Hexagonal Pt2PbGe2 from first principles

This crystal was built from Pt2SnSi2 (P63/mmc; itself a constructed crystal) by replacing Sn by Pb, then replacing Si by Ge.

How was it computed?
r2SCAN: meta-GGA DFT (our DFT code), gave the structure
HSE06: hybrid DFT (our DFT code), relaxed for itself
PBEsol: plane-wave DFT (our DFT code), relaxed for itself

Computing times, on virtual CPUs of a shared AMD EPYC server
Method | k-points | One run
r2SCAN (our DFT code) | 9×9×3 | 56 s on 1 CPU
r2SCAN (GPAW) | 9×9×3 | not given
PBEsol (our DFT code) | 9×9×3 | 29 s on 1 CPU
r2SCAN+SOC (our DFT code) | 9×9×3 | 78 s on 2 CPUs
HSE06 (our DFT code) | 9×9×3 | 39 s on 8 CPUs
One run is the wall time to compute the 10-atom cell from scratch, at fixed geometry with those k-points, plus any analysis of its bands, orbitals and charges, which differs between methods.

HSE06 tends to make a metal's bands too wide and its moments too large, so a GGA is often nearer to measurement. The density of states is a broadened average over interpolated bands, and can be 20% or more from the value at the Fermi level itself.

Where are the atoms?
The crystal is hexagonal (P63/mmc). Its primitive cell in JSON:
{"lattice_angstrom": [[4.2316, 0.0, 0.0], [-2.1158, 3.6647, 0.0], [0.0, 0.0, 12.777]], "species": ["Ge", "Ge", "Ge", "Ge", "Pb", "Pb", "Pt", "Pt", "Pt", "Pt"], "fractional": [[0.3333, 0.6667, 0.5673], [0.6667, 0.3333, 0.4327], [0.6667, 0.3333, 0.0673], [0.3333, 0.6667, 0.9327], [0.0, 0.0, 0.25], [0.0, 0.0, 0.75], [0.3333, 0.6667, 0.1306], [0.6667, 0.3333, 0.8694], [0.6667, 0.3333, 0.6306], [0.3333, 0.6667, 0.3694]]}

What is known of its stability?
At 0 K, PBEsol finds no imaginary vibration at the zone centre.

What does the calculation predict?
Property | Method and value
Formation energy (eV/atom) | r2SCAN gives −0.346, HSE06 gives −0.419, PBEsol gives −0.350
Volume per atom (Å³) | r2SCAN gives 19.81, HSE06 gives 19.62, PBEsol gives 19.52
Bulk modulus (GPa) | PBEsol gives 120
Density of states at E_F (states/eV per atom) | r2SCAN gives 0.36, HSE06 gives 0.30, PBEsol gives 0.37
Shear modulus (GPa) | PBEsol gives 35

It has no band gap in r2SCAN. It has none in HSE06 either.